Relaxed structures: CsBeF3

Films of CsBeF3 were cut with (001) or (100) faces. Each has the bulk's composition, and bare surfaces. The in-plane lattice was held at the bulk's, and all atoms relaxed.

The (001) surface of CsBeF3 (P212121), 12.9 Å film, relaxed in PBEsol:
20
Lattice="4.777 0 0 0 5.9867 0 0 0 23.3527" pbc="T T F"
F 1.145 5.3 6.46
Cs 3.523 1.107 6.623
F 1.179 2.783 7.165
Be 0.912 4.243 7.512
F 4.138 4.319 7.983
F 1.752 4.612 8.836
Be 3.293 4.731 9.273
F 3.559 0.212 9.601
Cs 1.134 1.877 10.256
F 3.545 3.743 10.403
F 1.232 0.75 12.95
Cs 3.643 4.871 13.096
F 1.218 3.205 13.752
Be 1.484 1.737 14.08
F 3.025 1.618 14.516
F 0.639 1.326 15.37
Be 3.865 1.249 15.841
F 3.598 5.776 16.188
Cs 1.254 4.101 16.73
F 3.632 2.307 16.893

The (100) surface of CsBeF3 (P212121), 9.6 Å film, relaxed in PBEsol:
40
Lattice="5.9867 0 0 0 12.93 0 0 0 21.2857" pbc="T T F"
Cs 4.255 4.022 6.913
F 5.611 1.437 7.248
F 3.331 7.06 7.172
F 4.451 12.084 7.152
F 3.054 1.311 7.284
Be 1.889 7.226 7.345
F 1.198 8.512 7.298
Cs 1.459 11.665 7.26
F 1.112 5.893 7.358
Be 4.377 0.605 7.621
Be 1.218 5.316 8.911
F 2.44 4.448 9.074
Cs 4.73 8.797 9.098
F 5.905 4.633 9.227
F 4.391 0.57 9.296
F 1.44 6.739 9.602
Cs 1.244 1.794 9.676
F 3.33 11.253 9.87
F 5.897 11.533 9.924
Be 4.523 12.163 10.111
Be 1.529 7.232 11.175
F 2.904 7.862 11.362
F 0.336 8.142 11.416
Cs 4.237 4.671 11.61
F 4.433 12.656 11.684
F 1.397 5.895 11.989
F 2.912 1.832 12.058
F 5.433 2.017 12.212
Cs 1.736 10.598 12.187
Be 4.211 1.149 12.374
Be 1.384 5.86 13.665
F 4.105 0.572 13.928
Be 4.882 12.169 13.941
F 2.618 5.028 14.037
F 0.061 5.154 14.001
Cs 4.453 7.73 14.026
F 4.191 10.883 13.988
F 1.457 7.311 14.133
F 0.337 12.335 14.114
Cs 1.262 2.443 14.373
